Relaxed structures: V13Pd3

One point defect at a time was put into V13Pd3: Pd-on-V antisite (site 2 of 7); V vacancy (site 3 of 7). The perfect cell has 32 atoms. Its lattice was held, and the atoms relaxed.

V13Pd3 (Amm2), relaxed in r2SCAN:
{"group": "Amm2", "cell": {"a": 6.028, "b": 8.521, "c": 8.391}, "sites": [["Pd", "2b", 0.5, 0, 0.517], ["Pd", "4c", 0.244, 0, 0.2482], ["V", "2a", 0, 0, 0.5144], ["V", "2a", 0, 0, 0.9995], ["V", "2b", 0.5, 0, 0.9923], ["V", "4c", 0.245, 0, 0.7602], ["V", "4d", 0, 0.2372, 0.7563], ["V", "4e", 0.5, 0.2496, 0.7582], ["V", "8f", 0.2446, 0.2465, 0.0028]]}

V13Pd3 (Amm2), relaxed in PBEsol:
{"group": "Amm2", "cell": {"a": 5.983, "b": 8.452, "c": 8.348}, "sites": [["Pd", "2b", 0.5, 0, 0.5169], ["Pd", "4c", 0.2442, 0, 0.2481], ["V", "2a", 0, 0, 0.5146], ["V", "2a", 0, 0, 0.999], ["V", "2b", 0.5, 0, 0.9921], ["V", "4c", 0.2448, 0, 0.7604], ["V", "4d", 0, 0.2372, 0.7565], ["V", "4e", 0.5, 0.2483, 0.758], ["V", "8f", 0.2444, 0.2463, 0.0028]]}

A neutral Pd-on-V antisite (site 2 of 7) in V13Pd3 (Amm2), 32-atom cell, relaxed in r2SCAN:
{"group": "Imm2", "cell": {"a": 8.521, "b": 12.056, "c": 8.391}, "sites": [["Pd", "2a", 0, 0, 0.4845], ["Pd", "4d", 0, 0.125, 0.7573], ["Pd", "4d", 0, 0.2508, 0.4833], ["Pd", "4d", 0, 0.3782, 0.7515], ["V", "2a", 0, 0, 0.0035], ["V", "2b", 0, 0.5, 0.0002], ["V", "2b", 0, 0.5, 0.4859], ["V", "4c", 0.2382, 0, 0.2413], ["V", "4c", 0.2415, 0.5, 0.2424], ["V", "4d", 0, 0.1266, 0.2382], ["V", "4d", 0, 0.2495, 0.0058], ["V", "4d", 0, 0.3781, 0.2378], ["V", "8e", 0.2436, 0.3742, 0.9992], ["V", "8e", 0.2457, 0.1215, 0.9989], ["V", "8e", 0.2464, 0.2492, 0.2395]]}

A neutral Pd-on-V antisite (site 2 of 7) in V13Pd3 (Amm2), 32-atom cell, relaxed in PBEsol:
{"group": "Imm2", "cell": {"a": 8.452, "b": 11.967, "c": 8.348}, "sites": [["Pd", "2a", 0, 0, 0.4844], ["Pd", "4d", 0, 0.1251, 0.7568], ["Pd", "4d", 0, 0.2511, 0.4835], ["Pd", "4d", 0, 0.3783, 0.7517], ["V", "2a", 0, 0, 0.0036], ["V", "2b", 0, 0.5, 0.001], ["V", "2b", 0, 0.5, 0.4858], ["V", "4c", 0.2379, 0, 0.2417], ["V", "4c", 0.2412, 0.5, 0.2422], ["V", "4d", 0, 0.1265, 0.2377], ["V", "4d", 0, 0.2495, 0.006], ["V", "4d", 0, 0.3781, 0.2379], ["V", "8e", 0.2433, 0.3742, 0.999], ["V", "8e", 0.2454, 0.1214, 0.9986], ["V", "8e", 0.2457, 0.2492, 0.2398]]}

A neutral V vacancy (site 3 of 7) in V13Pd3 (Amm2), 32-atom cell, relaxed in r2SCAN:
{"group": "Imm2", "cell": {"a": 8.521, "b": 12.056, "c": 8.391}, "sites": [["Pd", "2a", 0, 0, 0.4781], ["Pd", "2b", 0, 0.5, 0.4833], ["Pd", "4d", 0, 0.1216, 0.7582], ["Pd", "4d", 0, 0.37, 0.7497], ["V", "2b", 0, 0.5, 0.0086], ["V", "4c", 0.2439, 0.5, 0.7473], ["V", "4c", 0.2477, 0.5, 0.2383], ["V", "4d", 0, 0.1241, 0.2278], ["V", "4d", 0, 0.2445, 0.4911], ["V", "4d", 0, 0.2519, 0.9988], ["V", "4d", 0, 0.3708, 0.2432], ["V", "8e", 0.2353, 0.2501, 0.2445], ["V", "8e", 0.2413, 0.127, 0.9972], ["V", "8e", 0.247, 0.3719, 0.9965]]}

A neutral V vacancy (site 3 of 7) in V13Pd3 (Amm2), 32-atom cell, relaxed in PBEsol:
{"group": "Imm2", "cell": {"a": 8.452, "b": 11.967, "c": 8.348}, "sites": [["Pd", "2a", 0, 0, 0.4787], ["Pd", "2b", 0, 0.5, 0.4837], ["Pd", "4d", 0, 0.1208, 0.7589], ["Pd", "4d", 0, 0.3705, 0.7502], ["V", "2b", 0, 0.5, 0.0076], ["V", "4c", 0.246, 0.5, 0.2392], ["V", "4c", 0.2465, 0.5, 0.7465], ["V", "4d", 0, 0.1248, 0.2286], ["V", "4d", 0, 0.2444, 0.4908], ["V", "4d", 0, 0.2515, 0.9997], ["V", "4d", 0, 0.3709, 0.2427], ["V", "8e", 0.2359, 0.2504, 0.2443], ["V", "8e", 0.2418, 0.1271, 0.9967], ["V", "8e", 0.2466, 0.372, 0.9962]]}
